Relaxed structures: Pmmn RuB2(110) on P63mc InN(11-20)

3 cells of RuB2(110) on 2 of InN(11-20), with [1-10] along [0001]; the film is strained by +4.9% and +1.2% in the plane and −1.9% along its normal. The learned potential PET-MAD placed the film on the substrate, for up to three pairs of terminations. DFT then relaxed up to 6 Å on each side of the interface, with the rest of the substrate held and the rest of the film rigid, and the same atoms of each slab alone.

The interface (60 B, 52 In, 52 N and 30 Ru atoms), relaxed in r2SCAN+rVV10:
194
Lattice="5.723 0 0 0 12.2644 0 0 0 48" pbc="T T F"
N 0.712 1.997 7.384
N 3.573 4.13 7.387
N 0.712 8.13 7.384
N 3.573 10.263 7.387
In 2.737 2.245 7.634
In 5.599 3.882 7.637
In 2.737 8.377 7.634
In 5.599 10.014 7.637
In 0.01 0.993 9.137
In 2.872 5.137 9.139
In 0.01 7.125 9.137
In 2.872 11.269 9.139
N 3.57 1.031 9.182
N 0.709 5.1 9.182
N 3.57 7.163 9.182
N 0.709 11.232 9.182
N 0.695 2.032 10.938
N 3.556 4.099 10.939
N 0.695 8.164 10.938
N 3.556 10.231 10.939
In 2.865 2.053 10.976
In 0.003 4.077 10.976
In 2.865 8.185 10.976
In 0.003 10.209 10.976
In 0.011 1.022 12.717
N 3.566 1.022 12.717
N 0.705 5.11 12.717
In 2.872 5.11 12.717
In 0.011 7.154 12.717
N 3.566 7.154 12.717
N 0.705 11.242 12.717
In 2.872 11.242 12.717
N 0.705 2.044 14.488
In 2.872 2.044 14.488
In 0.011 4.088 14.488
N 3.566 4.088 14.488
N 0.705 8.176 14.488
In 2.872 8.176 14.488
In 0.011 10.22 14.488
N 3.566 10.22 14.488
In 0.011 1.022 16.258
N 3.566 1.022 16.258
N 0.705 5.11 16.258
In 2.872 5.11 16.258
In 0.011 7.154 16.258
N 3.566 7.154 16.258
N 0.705 11.242 16.258
In 2.872 11.242 16.258
N 0.705 2.044 18.028
In 2.872 2.044 18.028
In 0.011 4.088 18.028
N 3.566 4.088 18.028
N 0.705 8.176 18.028
In 2.872 8.176 18.028
In 0.011 10.22 18.028
N 3.566 10.22 18.028
In 0.011 1.022 19.798
N 3.566 1.022 19.798
N 0.705 5.11 19.798
In 2.872 5.11 19.798
In 0.011 7.154 19.798
N 3.566 7.154 19.798
N 0.705 11.242 19.798
In 2.872 11.242 19.798
N 0.705 2.044 21.569
In 2.872 2.044 21.569
In 0.011 4.088 21.569
N 3.566 4.088 21.569
N 0.705 8.176 21.569
In 2.872 8.176 21.569
In 0.011 10.22 21.569
N 3.566 10.22 21.569
In 0.011 1.022 23.339
N 3.566 1.022 23.339
N 0.705 5.11 23.339
In 2.872 5.11 23.339
In 0.011 7.154 23.339
N 3.566 7.154 23.339
N 0.705 11.242 23.339
In 2.872 11.242 23.339
N 0.709 2.116 25.094
In 2.872 2.092 25.058
N 3.569 4.119 25.124
In 0.005 4.159 25.116
In 2.849 8.123 25.109
N 3.541 10.162 25.094
In 5.7 10.158 25.054
N 0.681 8.123 25.194
N 3.578 0.934 26.72
N 0.682 11.296 26.726
In 5.721 1.051 26.786
In 2.823 11.198 26.825
N 0.744 5.146 26.91
N 3.572 7.111 26.878
In 2.912 5.054 26.973
In 0.004 7.189 27.051
In 2.99 1.786 28.55
N 3.67 3.841 28.559
In 0.066 3.957 28.555
In 2.901 8.108 28.617
N 3.52 10.242 28.622
In 5.701 10.658 28.59
N 0.744 1.774 28.768
N 0.69 8.409 28.803
B 0.457 1.14 30.097
B 3.259 10.376 30.082
B 0.342 8.89 30.17
B 0.438 5.1 30.591
B 3.286 6.292 30.597
B 3.28 2.186 30.812
Ru 4.103 0.221 30.857
Ru 4.057 4.255 30.917
Ru 1.31 7.069 30.938
Ru 1.206 11.224 30.895
Ru 1.291 3.039 31
Ru 4.038 8.281 31.018
B 1.991 0.965 31.244
B 2.08 5.095 31.245
B 4.952 6.25 31.187
B 2.054 9.245 31.234
B 4.9 10.299 31.192
B 4.981 2.141 31.275
B 1.649 10.322 32.745
B 4.539 0.993 32.778
B 1.665 2.118 32.825
B 4.537 5.128 32.805
B 1.686 6.248 32.823
B 4.532 9.239 32.778
Ru 2.466 0.159 33.269
Ru 5.313 2.997 33.265
Ru 2.484 4.256 33.267
Ru 5.35 7.09 33.271
Ru 2.432 8.374 33.289
Ru 5.308 11.175 33.265
B 0.422 1.016 33.7
B 3.301 2.125 33.718
B 0.439 5.119 33.712
B 3.293 6.242 33.707
B 0.424 9.216 33.7
B 3.278 10.325 33.696
B 2.913 1.027 35.194
B 0.055 2.153 35.198
B 2.913 5.115 35.194
B 0.055 6.241 35.198
B 2.913 9.203 35.194
B 0.055 10.329 35.198
Ru 0.88 0.169 35.639
Ru 3.726 3 35.649
Ru 0.88 4.257 35.639
Ru 3.726 7.088 35.649
Ru 0.88 8.345 35.639
Ru 3.726 11.177 35.649
B 4.549 1.019 36.092
B 1.691 2.143 36.093
B 4.549 5.107 36.092
B 1.691 6.231 36.093
B 4.549 9.195 36.092
B 1.691 10.319 36.093
B 1.314 1.022 37.577
B 4.175 2.142 37.579
B 1.314 5.11 37.577
B 4.175 6.23 37.579
B 1.314 9.198 37.577
B 4.175 10.318 37.579
Ru 4.996 0.168 37.993
Ru 2.135 2.994 37.998
Ru 4.996 4.256 37.993
Ru 2.135 7.082 37.998
Ru 4.996 8.345 37.993
Ru 2.135 11.17 37.998
B 2.945 1.015 38.472
B 0.086 2.149 38.471
B 2.945 5.103 38.472
B 0.086 6.237 38.471
B 2.945 9.191 38.472
B 0.086 10.325 38.471
B 5.411 0.983 40.169
B 2.552 2.178 40.161
B 5.411 5.071 40.169
B 2.552 6.266 40.161
B 5.411 9.159 40.169
B 2.552 10.354 40.161
Ru 3.365 0.172 40.339
Ru 0.518 2.988 40.342
Ru 3.365 4.26 40.339
Ru 0.518 7.076 40.342
Ru 3.365 8.348 40.339
Ru 0.518 11.164 40.342
B 1.373 0.982 40.666
B 4.237 2.177 40.662
B 1.373 5.07 40.666
B 4.237 6.265 40.662
B 1.373 9.158 40.666
B 4.237 10.353 40.662

The strained slab of Pmmn RuB2(110) alone (60 B and 30 Ru atoms), relaxed in r2SCAN+rVV10:
90
Lattice="5.723 0 0 0 12.2644 0 0 0 24" pbc="T T F"
B 0.409 1.031 6.968
B 3.27 2.213 6.968
B 0.409 5.119 6.968
B 3.27 6.301 6.968
B 0.41 9.207 6.968
B 3.271 10.389 6.968
Ru 4.112 0.224 7.292
Ru 1.252 3.02 7.293
Ru 4.112 4.312 7.292
Ru 1.252 7.108 7.292
Ru 4.113 8.4 7.292
Ru 1.252 11.196 7.293
B 2.072 1.025 7.467
B 4.933 2.218 7.46
B 2.072 5.113 7.467
B 4.933 6.306 7.46
B 2.072 9.201 7.466
B 4.934 10.394 7.46
B 4.527 1.049 9.163
B 1.664 2.191 9.162
B 4.527 5.137 9.163
B 1.664 6.279 9.162
B 4.527 9.225 9.163
B 1.664 10.367 9.162
Ru 2.468 0.21 9.634
Ru 5.325 3.031 9.643
Ru 2.468 4.298 9.634
Ru 5.325 7.12 9.643
Ru 2.468 8.386 9.634
Ru 5.325 11.208 9.643
B 0.435 1.061 10.053
B 3.296 2.179 10.052
B 0.435 5.149 10.053
B 3.296 6.268 10.052
B 0.435 9.237 10.053
B 3.296 10.356 10.052
B 2.918 1.057 11.548
B 2.918 5.146 11.548
B 2.918 9.234 11.548
B 0.06 2.184 11.552
B 0.06 6.272 11.552
B 0.06 10.36 11.552
Ru 0.885 0.2 11.993
Ru 3.731 3.031 12.003
Ru 0.885 4.288 11.993
Ru 3.731 7.119 12.003
Ru 0.885 8.376 11.993
Ru 3.731 11.207 12.003
B 4.554 1.05 12.446
B 1.696 2.174 12.447
B 4.554 5.138 12.446
B 1.696 6.262 12.447
B 4.554 9.226 12.446
B 1.696 10.35 12.447
B 1.319 1.052 13.931
B 4.18 2.173 13.933
B 1.319 5.141 13.931
B 4.18 6.261 13.933
B 1.319 9.229 13.931
B 4.18 10.349 13.933
Ru 5.001 0.199 14.347
Ru 5.001 4.287 14.347
Ru 5.001 8.375 14.347
Ru 2.139 3.024 14.352
Ru 2.139 7.112 14.352
Ru 2.139 11.201 14.352
B 2.95 1.046 14.826
B 0.091 2.179 14.825
B 2.95 5.134 14.826
B 0.091 6.268 14.825
B 2.95 9.222 14.826
B 0.091 10.356 14.825
B 5.416 1.014 16.523
B 2.557 2.208 16.515
B 5.416 5.102 16.523
B 2.557 6.296 16.515
B 5.416 9.19 16.523
B 2.557 10.385 16.515
Ru 3.37 0.203 16.693
Ru 0.523 3.019 16.696
Ru 3.37 4.291 16.693
Ru 0.523 7.107 16.696
Ru 3.37 8.379 16.693
Ru 0.523 11.195 16.696
B 1.378 1.012 17.02
B 4.242 2.208 17.016
B 1.378 5.1 17.02
B 4.242 6.296 17.016
B 1.378 9.188 17.02
B 4.242 10.384 17.016
